Relaxed crystal structures

CsNaCrO4 (P63), relaxed in r2SCAN+rVV10:
{"group": "P6_3", "cell": {"a": 5.683, "c": 9.703}, "sites": [["Cs", "2a", 0, 0, 0], ["Na", "2b", "1/3", "2/3", 0.2012], ["Cr", "2b", "1/3", "2/3", 0.8019], ["O", "2b", "1/3", "2/3", 0.9712], ["O", "6c", 0.0768, 0.3793, 0.7474]]}

CsAlSiO4 (P63), relaxed in r2SCAN+rVV10:
{"group": "P6_3", "cell": {"a": 5.419, "c": 8.8}, "sites": [["Cs", "2a", 0, 0, 0], ["Al", "2b", "1/3", "2/3", 0.1902], ["Si", "2b", "1/3", "2/3", 0.8084], ["O", "2b", "1/3", "2/3", 0.9924], ["O", "6c", 0.0132, 0.4478, 0.7501]]}

CsAlTiO4 (C2/m), relaxed in r2SCAN+rVV10:
{"group": "I2/m", "cell": {"a": 8.663, "b": 5.733, "c": 10.123, "beta": 90.31}, "sites": [["Cs", "4i", 0.7493, 0, 0.4565], ["Al", "4i", 0.9556, 0, 0.8354], ["Ti", "4i", 0.5508, 0, 0.8243], ["O", "2a", 0, 0, 0], ["O", "2d", 0.5, 0, 0], ["O", "4i", 0.7546, 0, 0.811], ["O", "8j", 0.032, 0.2463, 0.7544]]}

CsAlTiO4 (C2/m), relaxed in PBEsol:
{"group": "I2/m", "cell": {"a": 8.833, "b": 5.729, "c": 10.163, "beta": 90.17}, "sites": [["Cs", "4i", 0.7474, 0, 0.4446], ["Al", "4i", 0.9522, 0, 0.8362], ["Ti", "4i", 0.554, 0, 0.826], ["O", "2a", 0, 0, 0], ["O", "2d", 0.5, 0, 0], ["O", "4i", 0.7537, 0, 0.8162], ["O", "8j", 0.0271, 0.2469, 0.7537]]}

CsScTiO4 (P21/m), relaxed in r2SCAN+rVV10:
{"group": "P2_1/m", "cell": {"a": 5.328, "b": 6.152, "c": 7.258, "beta": 105.32}, "sites": [["Cs", "2e", 0.28, 0.25, 0.508], ["Sc", "2a", 0, 0, 0], ["Ti", "2e", 0.497, 0.25, 0.0279], ["O", "4f", 0.402, 0.0065, 0.1508], ["O", "2e", 0.8647, 0.25, 0.1433], ["O", "2e", 0.8614, 0.75, 0.1379]]}

CsTi2O3N (P-1), relaxed in r2SCAN+rVV10:
{"group": "P-1", "cell": {"a": 5.198, "b": 5.962, "c": 8.036, "alpha": 117.28, "beta": 80.78, "gamma": 90.25}, "sites": [["Cs", "2i", -0.2758, 0.747, 0.495], ["Ti", "2i", 0.241, 0.1127, -0.0145], ["Ti", "2i", 0.244, 0.6514, 0.0231], ["N", "2i", 0.0468, 0.9695, 0.1501], ["O", "2i", 0.0551, 0.456, 0.1356], ["O", "2i", 0.5557, 0.2184, 0.1404], ["O", "2i", 0.5385, 0.7202, 0.1506]]}

CsZr2O3N (P-1), relaxed in r2SCAN+rVV10:
{"group": "P-1", "cell": {"a": 5.643, "b": 6.498, "c": 8.431, "alpha": 120.93, "beta": 80.93, "gamma": 89.9}, "sites": [["Cs", "2i", 0.7075, 0.745, 0.4966], ["Zr", "2i", 0.2399, 0.1133, -0.0092], ["Zr", "2i", 0.2451, 0.6469, 0.0222], ["N", "2i", 0.0507, 0.9802, 0.1532], ["O", "2i", 0.049, 0.4663, 0.139], ["O", "2i", 0.5511, 0.227, 0.1424], ["O", "2i", 0.5454, 0.7225, 0.1508]]}

CsAlSiO4 (C2/m), relaxed in r2SCAN+rVV10:
{"group": "I2/m", "cell": {"a": 8.69, "b": 5.442, "c": 9.509, "beta": 88.56}, "sites": [["Cs", "4i", 0.7412, 0, 0.457], ["Al", "4i", 0.9405, 0, 0.8301], ["Si", "4i", 0.557, 0, 0.8351], ["O", "2a", 0, 0, 0], ["O", "2d", 0.5, 0, 0], ["O", "4i", 0.741, 0, 0.8287], ["O", "8j", 0.0124, 0.2576, 0.7386]]}

CsP2ON3 (Imma), relaxed in r2SCAN+rVV10:
{"group": "Imma", "cell": {"a": 8.409, "b": 5.248, "c": 9.06}, "sites": [["Cs", "4e", 0, 0.25, 0.7074], ["P", "8i", 0.1925, 0.25, 0.0847], ["N", "4c", 0.25, 0.25, 0.25], ["N", "8f", 0.246, 0, 0], ["O", "4e", 0, 0.25, 0.0884]]}

CsSi2O3N (Imma), relaxed in r2SCAN+rVV10:
{"group": "Imma", "cell": {"a": 8.563, "b": 5.212, "c": 9.611}, "sites": [["Cs", "4e", 0, 0.25, 0.7034], ["Si", "8i", 0.1895, 0.25, 0.0894], ["N", "4c", 0.25, 0.25, 0.25], ["O", "8f", 0.2526, 0, 0], ["O", "4e", 0, 0.25, 0.071]]}

Cs2Be2O(P2O7) (C2/m), relaxed in r2SCAN+rVV10:
{"group": "I2/m", "cell": {"a": 8.579, "b": 5.132, "c": 8.973, "beta": 87.7}, "sites": [["Cs", "4i", 0.7314, 0, 0.4515], ["Be", "4i", 0.9381, 0, 0.8449], ["P", "4i", 0.5694, 0, 0.8318], ["O", "2a", 0, 0, 0], ["O", "2d", 0.5, 0, 0], ["O", "4i", 0.7435, 0, 0.8411], ["O", "8j", 0.9955, 0.2559, 0.7379]]}

CsSi2O3N (P6322), relaxed in r2SCAN+rVV10:
{"group": "P6_322", "cell": {"a": 5.261, "c": 8.997}, "sites": [["Cs", "2b", 0, 0, 0.25], ["Si", "4f", "1/3", "2/3", 0.0688], ["N", "2c", "1/3", "2/3", 0.25], ["O", "6g", 0.4703, 0, 0]]}

CsSi2O3N (I212121), relaxed in r2SCAN+rVV10:
{"group": "I2_12_12_1", "cell": {"a": 8.715, "b": 5.448, "c": 9.131}, "sites": [["Cs", "4c", 0, 0.25, 0.9525], ["Si", "8d", 0.187, 0.2439, 0.3325], ["N", "4a", 0.2562, 0, 0.25], ["O", "4a", 0.7619, 0, 0.25], ["O", "4b", 0.25, 0.7169, 0], ["O", "4c", 0, 0.25, 0.348]]}

CsSi2O3N (Imma), relaxed in r2SCAN+rVV10:
{"group": "Imma", "cell": {"a": 9.485, "b": 5.21, "c": 8.982}, "sites": [["Cs", "4e", 0, 0.25, 0.6817], ["Si", "8i", 0.1695, 0.25, 0.0893], ["O", "4c", 0.25, 0.25, 0.25], ["O", "8f", 0.2369, 0, 0], ["N", "4e", 0, 0.25, 0.1117]]}
